Relaxed structures: Fm-3m Rb2O(111) on R-3c TeO3(0001)

2 cells of Rb2O(111) on 2 of TeO3(0001), with [10-1] along [2-1-10]; the film is strained by +3.0% and +3.0% in the plane and −3.6% along its normal. The learned potential PET-MAD placed the film on the substrate, for up to three pairs of terminations. DFT then relaxed up to 6 Å on each side of the interface, with the rest of the substrate held and the rest of the film rigid, and the same atoms of each slab alone.

The interface (64 O, 20 Rb and 18 Te atoms), relaxed in r2SCAN+rVV10:
102
Lattice="2.4415 4.2288 0 -7.3246 4.2288 0 0 0 53.76" pbc="T T F"
O -3 1.966 7.064
O 0.352 1.129 7.436
O 1.716 4.545 7.633
Te -2.31 1.37 8.615
Te -5.026 5.646 8.599
O -5.611 4.107 9.545
O -0.688 4.101 9.47
O -3.314 5.719 9.624
O -3.275 2.679 9.685
O 1.573 2.761 9.73
O -0.813 1.506 9.798
Te -2.426 6.992 10.778
Te 0.011 2.85 10.873
O 0.746 1.42 11.912
O -1.587 2.915 11.893
O -4.025 4.127 11.859
O 0.855 4.203 11.896
O -1.706 5.593 11.872
O -4.025 7.141 11.865
Te -7.307 4.229 13.016
Te -2.459 4.228 13.014
O -0.877 1.299 14.101
O -3.128 2.819 14.101
O -5.761 4.339 14.101
O -0.878 4.339 14.101
O -3.319 5.528 14.101
O -5.57 7.048 14.101
Te -2.442 1.41 15.188
Te -4.883 5.638 15.188
O 0.877 1.52 16.274
O -1.564 2.709 16.274
O -4.197 4.229 16.274
O 0.686 4.229 16.274
O -1.564 5.749 16.274
O -4.005 6.938 16.274
Te -4.883 2.819 17.361
Te 0 2.819 17.361
O -0.687 1.41 18.448
O -3.319 2.929 18.448
O 1.564 2.929 18.448
O -5.761 4.119 18.448
O -0.878 4.119 18.448
O -3.128 5.638 18.448
Te 0 0 19.535
Te -2.442 4.229 19.535
O -1.755 2.819 20.621
O -4.005 4.339 20.621
O 0.878 4.339 20.621
O -6.447 5.528 20.621
O -1.564 5.528 20.621
O -4.197 7.048 20.621
Te -2.43 1.414 21.724
Te -4.893 5.636 21.729
O -3.256 5.669 22.723
O -3.309 2.74 22.814
O 1.526 2.712 22.791
O -5.572 4.233 22.844
O -0.698 4.243 22.805
O -0.891 1.53 22.855
Te -2.453 6.978 23.868
Te -0.026 2.87 23.958
O -4.088 6.924 24.781
O -1.596 3.026 25.045
O -1.672 5.603 24.979
O 0.913 4.142 25.087
O 0.608 1.57 25.218
O -4.198 4.016 25.175
Te -2.575 4.343 26.127
Te -4.762 8.325 26.082
O -3.309 5.633 27.212
O -2.346 3.188 27.521
O 1.691 4.142 27.741
Rb -4.924 3.545 28.642
Rb -0.122 2.397 28.752
Rb -2.248 4.575 30.293
O -2.263 1.742 30.692
O -5.102 5.496 30.655
Rb 2.226 4.069 30.994
Rb -2.466 1.546 33.238
Rb -4.827 5.523 33.23
O 0.005 0.012 34.363
O -2.436 4.24 34.363
Rb -4.878 2.831 35.29
Rb 0.005 2.831 35.29
Rb 0.005 0.012 37.171
Rb -2.437 4.241 37.171
O -4.878 2.831 38.095
O 0.005 2.831 38.095
Rb -2.437 1.422 39.023
Rb -4.878 5.651 39.023
Rb -4.878 2.831 40.903
Rb 0.005 2.831 40.903
O -2.436 1.421 41.828
O -4.878 5.65 41.828
Rb 0.004 0.011 42.749
Rb -2.437 4.24 42.749
Rb -2.435 1.42 44.662
Rb -4.876 5.649 44.662
O -0.006 0.011 45.569
O -2.447 4.239 45.569
Rb -4.873 2.827 46.678
Rb 0.01 2.827 46.678

The strained slab of Fm-3m Rb2O(111) alone (10 O and 20 Rb atoms), relaxed in r2SCAN+rVV10:
30
Lattice="2.4415 4.2288 0 -7.3246 4.2288 0 0 0 30.24" pbc="T T F"
Rb -4.702 2.776 6.626
Rb 0.184 2.781 6.628
O -2.261 1.366 7.672
O -4.701 5.598 7.672
Rb -7.141 4.19 8.572
Rb -2.262 4.185 8.571
Rb -2.263 1.367 10.474
Rb -4.702 5.599 10.475
O -7.145 4.188 11.392
O -2.262 4.188 11.392
Rb -4.704 2.779 12.319
Rb 0.179 2.779 12.319
Rb -7.146 4.189 14.2
Rb -2.263 4.189 14.2
O -4.704 2.779 15.124
O 0.179 2.779 15.124
Rb -2.263 1.369 16.052
Rb -4.704 5.598 16.052
Rb -4.704 2.779 17.932
Rb 0.179 2.779 17.932
O -2.262 1.369 18.857
O -4.704 5.598 18.857
Rb -7.146 4.188 19.778
Rb -2.263 4.187 19.778
Rb -2.261 1.368 21.691
Rb -4.702 5.596 21.691
O -7.156 4.187 22.598
O -2.273 4.187 22.598
Rb -4.699 2.775 23.707
Rb 0.184 2.775 23.707

The interface (64 O, 20 Rb and 18 Te atoms), relaxed in r2SCAN+rVV10:
102
Lattice="2.4415 4.2288 0 -7.3246 4.2288 0 0 0 51.84" pbc="T T F"
Te -7.183 4.37 6.578
O -2.249 2.693 7.145
O -1.114 6.045 7.064
O -4.383 4.519 7.179
O 0.869 4.332 7.414
O -4.084 7.137 7.527
O 0.692 1.657 7.56
Te -4.862 5.625 8.546
Te -2.439 1.42 8.594
O -0.762 4.173 9.535
O -3.246 5.713 9.604
O -0.863 1.478 9.67
O -3.299 2.752 9.662
O -5.623 4.278 9.735
O -5.703 6.983 9.688
Te 0.024 2.825 10.762
Te -2.454 7.053 10.756
O -1.571 2.915 11.825
O 0.851 4.175 11.839
O -1.724 5.635 11.838
O 0.716 1.417 11.863
O -4.019 4.15 11.852
O -4.028 7.117 11.864
Te 0 0 12.954
Te -2.442 4.229 12.954
O -0.877 1.299 14.041
O -3.128 2.819 14.041
O -5.761 4.339 14.041
O -0.878 4.339 14.041
O -3.319 5.528 14.041
O -5.57 7.048 14.041
Te -2.442 1.41 15.128
Te -4.883 5.638 15.128
O 0.877 1.52 16.215
O -1.564 2.709 16.215
O -4.197 4.229 16.215
O 0.686 4.229 16.215
O -1.564 5.749 16.215
O -4.005 6.938 16.215
Te -4.883 2.819 17.301
Te 0 2.819 17.301
O -0.687 1.41 18.388
O -3.319 2.929 18.388
O 1.564 2.929 18.388
O -5.761 4.119 18.388
O -0.878 4.119 18.388
O -3.128 5.638 18.388
Te 0 0 19.475
Te -2.442 4.229 19.475
O -1.74 2.802 20.534
O -4.041 4.354 20.541
O 0.891 4.322 20.577
O -6.469 5.543 20.58
O -1.555 5.526 20.564
O -4.188 7.051 20.571
Te -2.421 1.408 21.665
Te -4.901 5.65 21.669
O -3.321 2.832 22.624
O -0.665 4.201 22.724
O -3.279 5.697 22.724
O -0.928 1.553 22.82
O -5.652 4.222 22.777
O -5.72 6.888 22.842
Te -4.836 2.832 23.762
Te -0.005 2.833 23.959
O -1.282 5.748 24.729
O -4.215 4.173 24.991
O 0.224 1.397 25.128
O -1.669 3.203 25.054
O 1.016 3.809 25.172
O -3.533 6.578 25.227
Te -2.571 4.766 25.71
Rb -1.759 1.368 27.116
Rb -5.407 6.142 27.087
O 0.174 2.91 29.08
O -4.712 2.967 29.212
Rb -2.311 4.397 29.464
Rb -7.075 4.285 29.743
Rb 0.131 2.959 31.716
Rb -4.632 2.906 31.808
O -7.127 4.339 32.746
O -2.244 4.339 32.746
Rb -2.243 1.519 33.674
Rb -4.685 5.748 33.674
Rb -7.126 4.339 35.554
Rb -2.243 4.339 35.554
O -2.244 1.52 36.479
O -4.686 5.749 36.479
Rb -4.685 2.929 37.407
Rb 0.198 2.929 37.407
Rb -2.243 1.52 39.287
Rb -4.685 5.748 39.287
O -4.686 2.929 40.212
O 0.197 2.929 40.212
Rb -7.127 4.338 41.133
Rb -2.244 4.338 41.133
Rb -4.688 2.93 43.046
Rb 0.195 2.93 43.046
O -7.123 4.329 43.953
O -2.24 4.329 43.953
Rb -2.25 1.522 45.062
Rb -4.691 5.751 45.062
